Relaxed surfaces of TaWB (Cmcm)

Miller indices refer to the conventional cell with roughly a = 3.3 Å, b = 15.0 Å, c = 3.2 Å. A slab's termination, or an adsorbate's site, needn't be the most stable one. Unless it was free, the lattice is the bulk crystal's, which may come from another functional.

A (010) slab (4 B, 4 Ta and 4 W atoms), relaxed in r2SCAN:
12
Lattice="3.1702 0 0 0 3.2529 0 0 0 28.7647" pbc="T T F"
B 0.793 0 7.662
Ta 2.378 1.626 8.121
W 0.793 0 9.957
W 2.378 1.626 11.391
Ta 0.793 0 13.098
B 2.378 1.626 13.856
B 0.793 1.626 14.909
Ta 2.378 0 15.666
W 0.793 1.626 17.374
W 2.378 0 18.808
Ta 0.793 1.626 20.644
B 2.378 0 21.102

A (010) slab with CO added as an adsorbate (16 B, 1 C, 1 O, 16 Ta and 16 W atoms), relaxed in r2SCAN with the first 24 atoms held:
50
Lattice="0 6.5059 0 -6.3405 -3.2529 0 0 0 28.7647" pbc="T T F"
B -5.548 0 6.412
B -2.378 0 6.412
B -5.548 3.253 6.412
B -2.378 3.253 6.412
Ta -3.963 -1.626 6.871
Ta -3.963 1.626 6.871
Ta -0.793 1.626 6.871
Ta -0.793 4.879 6.871
W -5.548 0 8.707
W -2.378 0 8.707
W -5.548 3.253 8.707
W -2.378 3.253 8.707
W -3.963 -1.626 10.141
W -3.963 1.626 10.141
W -0.793 1.626 10.141
W -0.793 4.879 10.141
Ta -5.548 0 11.848
Ta -2.378 0 11.848
Ta -5.548 3.253 11.848
Ta -2.378 3.253 11.848
B -3.963 -1.626 12.606
B -3.963 1.626 12.606
B -0.793 1.626 12.606
B -0.793 4.879 12.606
B -5.548 -1.626 13.657
B -5.548 1.627 13.657
B -2.377 1.626 13.657
B -2.377 4.88 13.657
Ta -3.963 0 14.412
Ta -0.793 0 14.427
Ta -3.962 3.253 14.412
Ta -0.793 3.253 14.417
W -5.555 -1.635 16.122
W -5.555 1.636 16.122
W -2.37 1.618 16.122
W -2.37 4.889 16.122
W -3.973 0 17.545
W -3.953 3.253 17.545
W -0.793 3.253 17.547
W -0.793 0.001 17.651
Ta -5.519 -1.592 19.366
Ta -5.52 1.593 19.366
Ta -2.406 1.661 19.366
Ta -2.405 4.846 19.366
B -3.971 0.001 19.833
B -3.955 3.254 19.833
B -0.793 3.252 19.822
B -0.793 0 19.974
C -0.793 0.004 21.416
O -0.793 0.002 22.572

A (010) slab with CO added as an adsorbate (16 B, 1 C, 1 O, 16 Ta and 16 W atoms), relaxed in r2SCAN with the first 24 atoms held:
50
Lattice="0 6.5059 0 -6.3405 -3.2529 0 0 0 28.7647" pbc="T T F"
B -5.548 0 6.412
B -2.378 0 6.412
B -5.548 3.253 6.412
B -2.378 3.253 6.412
Ta -3.963 -1.626 6.871
Ta -3.963 1.626 6.871
Ta -0.793 1.626 6.871
Ta -0.793 4.879 6.871
W -5.548 0 8.707
W -2.378 0 8.707
W -5.548 3.253 8.707
W -2.378 3.253 8.707
W -3.963 -1.626 10.141
W -3.963 1.626 10.141
W -0.793 1.626 10.141
W -0.793 4.879 10.141
Ta -5.548 0 11.848
Ta -2.378 0 11.848
Ta -5.548 3.253 11.848
Ta -2.378 3.253 11.848
B -3.963 -1.626 12.606
B -3.963 1.626 12.606
B -0.793 1.626 12.606
B -0.793 4.879 12.606
B -5.548 -1.626 13.656
B -5.548 1.627 13.657
B -2.377 1.627 13.655
B -2.379 4.879 13.655
Ta -3.963 0.001 14.414
Ta -0.793 0 14.414
Ta -3.963 3.252 14.414
Ta -0.793 3.254 14.414
W -5.548 -1.626 16.133
W -5.548 1.627 16.126
W -2.374 1.627 16.118
W -2.382 4.88 16.118
W -3.965 0.001 17.557
W -0.792 -0.001 17.557
W -3.965 3.252 17.558
W -0.792 3.254 17.557
Ta -5.549 1.627 19.385
Ta -2.375 1.627 19.372
Ta -2.383 4.88 19.373
Ta -5.549 -1.625 19.558
B -3.949 0.018 19.849
B -0.808 -0.017 19.848
B -3.949 3.236 19.849
B -0.809 3.271 19.848
C -5.559 -1.624 21.689
O -5.563 -1.622 22.827
